Relaxed structures from a DFT study of the etch step (*Si)2SiF2 + HF(g) → (*Si)SiF3 + *SiH (HF breaking the Si-Si back bond; once the site has reacted with 1 HF) on Si(111), with one H on each top Si atom

They can include metastable forms and reference structures, such as a clean host or a free molecule. Learned potentials proposed many of the starting structures, and made any amorphous part.

A slab (F3H19Si54), relaxed in r2SCAN+rVV10 with the first 27 atoms held:
76
Lattice="11.531 0 0 -5.7655 9.9861 0 0 0 25" pbc="T T F"
H 1.922 1.11 6
H 5.765 1.11 6
H 9.609 1.11 6
H 0 4.438 6
H 3.844 4.438 6
H 7.687 4.438 6
H -1.922 7.767 6
H 1.922 7.767 6
H 5.766 7.767 6
Si 1.922 1.11 7.496
Si 5.765 1.11 7.496
Si 9.609 1.11 7.496
Si 0 4.438 7.496
Si 3.844 4.438 7.496
Si 7.687 4.438 7.496
Si -1.922 7.767 7.496
Si 1.922 7.767 7.496
Si 5.766 7.767 7.496
Si 0 0 8.28
Si 3.844 0 8.28
Si 7.687 0 8.28
Si -1.922 3.329 8.28
Si 1.922 3.329 8.28
Si 5.766 3.329 8.28
Si -3.844 6.657 8.28
Si 0 6.657 8.28
Si 3.844 6.657 8.28
Si 3.848 0.029 10.646
Si 1.914 3.326 10.646
Si 5.765 3.332 10.63
Si 9.602 3.318 10.628
Si 0.027 6.645 10.647
Si -3.789 6.689 10.585
Si 3.844 6.653 10.631
Si 1.911 9.979 10.63
Si 5.755 9.983 10.627
Si 5.829 5.584 11.294
Si -0.01 2.21 11.426
Si 7.677 2.21 11.417
Si -1.913 5.54 11.397
Si -3.844 8.887 11.398
Si -0.01 8.869 11.424
Si 3.833 8.87 11.416
Si 3.838 2.252 11.479
Si 1.947 5.526 11.488
Si 5.845 5.589 13.601
H 4.547 4.834 13.706
Si -1.997 5.528 13.736
Si -3.898 8.813 13.738
Si -0.037 2.195 13.778
Si 7.646 2.186 13.769
Si -0.04 8.848 13.775
Si 3.794 8.853 13.766
Si 3.785 2.145 13.858
Si 1.836 5.534 13.872
Si 1.848 1.008 14.54
Si 9.572 1.083 14.534
Si -0.12 4.419 14.54
Si 7.631 4.405 14.511
Si -1.97 7.735 14.523
Si 5.706 7.727 14.512
Si 5.742 1.067 14.569
Si 1.879 7.767 14.583
Si 3.318 4.124 15.05
H 1.827 0.94 16.029
H 9.575 1.084 16.029
H -0.212 4.419 16.027
H 7.597 4.472 16
F 4.433 4.757 16.022
H -1.981 7.728 16.017
H 5.746 7.665 16.001
H 5.786 1.053 16.062
H 1.893 7.835 16.071
F 2.353 3.567 16.262
H 1.815 4.817 17.382
F 1.576 5.659 17.701

A slab (F3H19Si54), relaxed in r2SCAN+rVV10 with the first 27 atoms held:
76
Lattice="11.531 0 0 -5.7655 9.9861 0 0 0 25" pbc="T T F"
H 1.922 1.11 6
H 5.765 1.11 6
H 9.609 1.11 6
H 0 4.438 6
H 3.844 4.438 6
H 7.687 4.438 6
H -1.922 7.767 6
H 1.922 7.767 6
H 5.766 7.767 6
Si 1.922 1.11 7.496
Si 5.765 1.11 7.496
Si 9.609 1.11 7.496
Si 0 4.438 7.496
Si 3.844 4.438 7.496
Si 7.687 4.438 7.496
Si -1.922 7.767 7.496
Si 1.922 7.767 7.496
Si 5.766 7.767 7.496
Si 0 0 8.28
Si 3.844 0 8.28
Si 7.687 0 8.28
Si -1.922 3.329 8.28
Si 1.922 3.329 8.28
Si 5.766 3.329 8.28
Si -3.844 6.657 8.28
Si 0 6.657 8.28
Si 3.844 6.657 8.28
Si 3.846 0.032 10.645
Si 1.915 3.321 10.644
Si 5.765 3.333 10.629
Si 9.603 3.318 10.628
Si 0.026 6.644 10.645
Si -3.788 6.69 10.584
Si 3.847 6.655 10.632
Si 1.913 9.979 10.632
Si 5.752 9.984 10.631
Si 5.831 5.584 11.293
Si -0.011 2.211 11.432
Si 7.677 2.211 11.415
Si -1.914 5.54 11.396
Si -3.844 8.888 11.397
Si -0.011 8.87 11.418
Si 3.832 8.869 11.431
Si 3.839 2.254 11.484
Si 1.949 5.523 11.475
Si 5.837 5.586 13.597
H 4.543 4.836 13.706
Si -2.001 5.526 13.735
Si -3.901 8.818 13.735
Si -0.035 2.196 13.785
Si 7.648 2.187 13.765
Si -0.052 8.855 13.769
Si 3.807 8.859 13.791
Si 3.785 2.152 13.865
Si 1.837 5.515 13.852
Si 1.851 1.008 14.546
Si 9.571 1.095 14.548
Si -0.122 4.424 14.541
Si 7.625 4.405 14.508
Si -1.977 7.734 14.518
Si 5.718 7.718 14.522
Si 1.869 7.753 14.534
Si 5.743 1.073 14.568
Si 3.284 4.112 15.083
H 1.83 0.932 16.034
H 9.567 1.119 16.039
H -0.194 4.449 16.03
H 7.592 4.469 15.998
F 4.403 4.777 16.027
H 5.779 7.645 16.008
H -1.982 7.73 16.012
H 1.82 7.769 16.039
H 5.794 1.048 16.061
F 2.314 3.558 16.25
H 3.064 8.347 17.072
F 3.769 8.783 17.49

A slab (F3H19Si54), relaxed in r2SCAN+rVV10 with the first 27 atoms held:
76
Lattice="11.531 0 0 -5.7655 9.9861 0 0 0 25" pbc="T T F"
H 1.922 1.11 6
H 5.765 1.11 6
H 9.609 1.11 6
H 0 4.438 6
H 3.844 4.438 6
H 7.687 4.438 6
H -1.922 7.767 6
H 1.922 7.767 6
H 5.766 7.767 6
Si 1.922 1.11 7.496
Si 5.765 1.11 7.496
Si 9.609 1.11 7.496
Si 0 4.438 7.496
Si 3.844 4.438 7.496
Si 7.687 4.438 7.496
Si -1.922 7.767 7.496
Si 1.922 7.767 7.496
Si 5.766 7.767 7.496
Si 0 0 8.28
Si 3.844 0 8.28
Si 7.687 0 8.28
Si -1.922 3.329 8.28
Si 1.922 3.329 8.28
Si 5.766 3.329 8.28
Si -3.844 6.657 8.28
Si 0 6.657 8.28
Si 3.844 6.657 8.28
Si 3.847 0.029 10.645
Si 11.519 -0.001 10.629
Si 1.912 3.325 10.644
Si 5.767 3.332 10.631
Si 9.601 3.317 10.63
Si 0.029 6.644 10.646
Si -3.788 6.689 10.584
Si 3.844 6.654 10.629
Si 1.911 9.982 10.632
Si 5.828 5.585 11.29
Si -0.011 2.212 11.432
Si 7.677 2.212 11.431
Si -1.912 5.54 11.395
Si -3.845 8.887 11.396
Si -0.009 8.87 11.422
Si 3.832 8.87 11.416
Si 3.836 2.253 11.474
Si 1.95 5.524 11.485
Si 5.839 5.586 13.595
H 4.548 4.831 13.711
Si -1.991 5.527 13.733
Si -3.901 8.813 13.735
Si 3.776 2.148 13.848
Si -0.037 2.197 13.786
Si 7.65 2.189 13.79
Si -0.041 8.846 13.773
Si 3.797 8.858 13.767
Si 1.845 5.528 13.868
Si 1.848 1.005 14.539
Si -0.114 4.425 14.546
Si 7.631 4.418 14.509
Si -1.973 7.734 14.518
Si 5.706 7.723 14.507
Si 5.73 1.069 14.557
Si 9.576 1.083 14.55
Si 1.881 7.763 14.57
Si 3.288 4.101 15.077
H 1.836 0.931 16.028
H 9.595 1.068 16.041
H -0.196 4.445 16.034
H 7.594 4.516 15.996
F 4.439 4.705 16.032
H -1.982 7.728 16.013
H 5.746 7.66 15.997
H 5.739 1.039 16.053
H 1.888 7.817 16.063
F 2.32 3.549 16.249
H 6.737 2.491 17.472
F 7.635 2.313 17.595
